Relaxed structures from a DFT study of rutile TiO2 with 1 Zr for Ti in 8 formula units; (110) film at 0% biaxial strain

They can include metastable forms, forms that only their symmetry keeps from distorting, and reference structures, such as a clean host or a free molecule. Many lattices were held, and may come from another functional. Learned potentials proposed many of the starting structures, and made any amorphous part.

A crystal, started in the rutile structure (Ti7ZrO16), relaxed in PBEsol while clamped as a (110) film:
{"group": "C2/m", "cell": {"a": 13.626, "b": 6.509, "c": 6.599, "beta": 118.95}, "sites": [["O", "4i", 0.0002, 0.5, 0.3129], ["O", "4i", 0.0004, 0, 0.1939], ["O", "4i", 0.2487, 0.5, 0.5542], ["O", "4i", 0.2489, 0.5, 0.9422], ["O", "8j", 0.1227, 0.1951, 0.6237], ["O", "8j", 0.1351, 0.2994, 0.1345], ["Ti", "2c", 0, 0, 0.5], ["Ti", "4i", 0.126, 0.5, 0.6135], ["Ti", "4i", 0.126, 0, 0.1447], ["Ti", "4i", 0.2455, 0, 0.7707], ["Zr", "2b", 0, 0.5, 0]]}

A crystal, started in the rutile structure (Ti7ZrO16), relaxed in r2SCAN+rVV10 while clamped as a (110) film:
{"group": "C2/m", "cell": {"a": 13.657, "b": 6.503, "c": 6.579, "beta": 118.79}, "sites": [["O", "4i", 0.0003, 0.5, 0.6873], ["O", "4i", 0.0006, 0, 0.807], ["O", "4i", 0.2486, 0.5, 0.9438], ["O", "4i", 0.2488, 0.5, 0.5548], ["O", "8j", 0.1228, 0.1951, 0.6218], ["O", "8j", 0.135, 0.2991, 0.1357], ["Ti", "2c", 0, 0, 0.5], ["Ti", "4i", 0.126, 0.5, 0.6365], ["Ti", "4i", 0.1263, 0, 0.1093], ["Ti", "4i", 0.2455, 0, 0.724], ["Zr", "2b", 0, 0.5, 0]]}

A crystal, started in the rutile structure (Ti7ZrO16), relaxed in LDA while clamped as a (110) film:
{"group": "C2/m", "cell": {"a": 13.516, "b": 6.461, "c": 6.519, "beta": 118.83}, "sites": [["O", "4i", 0.0002, 0.5, 0.6872], ["O", "4i", 0.0002, 0, 0.8063], ["O", "4i", 0.2489, 0.5, 0.5526], ["O", "4i", 0.2491, 0.5, 0.9431], ["O", "8j", 0.1226, 0.1956, 0.6229], ["O", "8j", 0.1353, 0.2989, 0.1352], ["Ti", "2c", 0, 0, 0.5], ["Ti", "4i", 0.126, 0, 0.1403], ["Ti", "4i", 0.1264, 0.5, 0.6176], ["Ti", "4i", 0.2453, 0, 0.7629], ["Zr", "2b", 0, 0.5, 0]]}
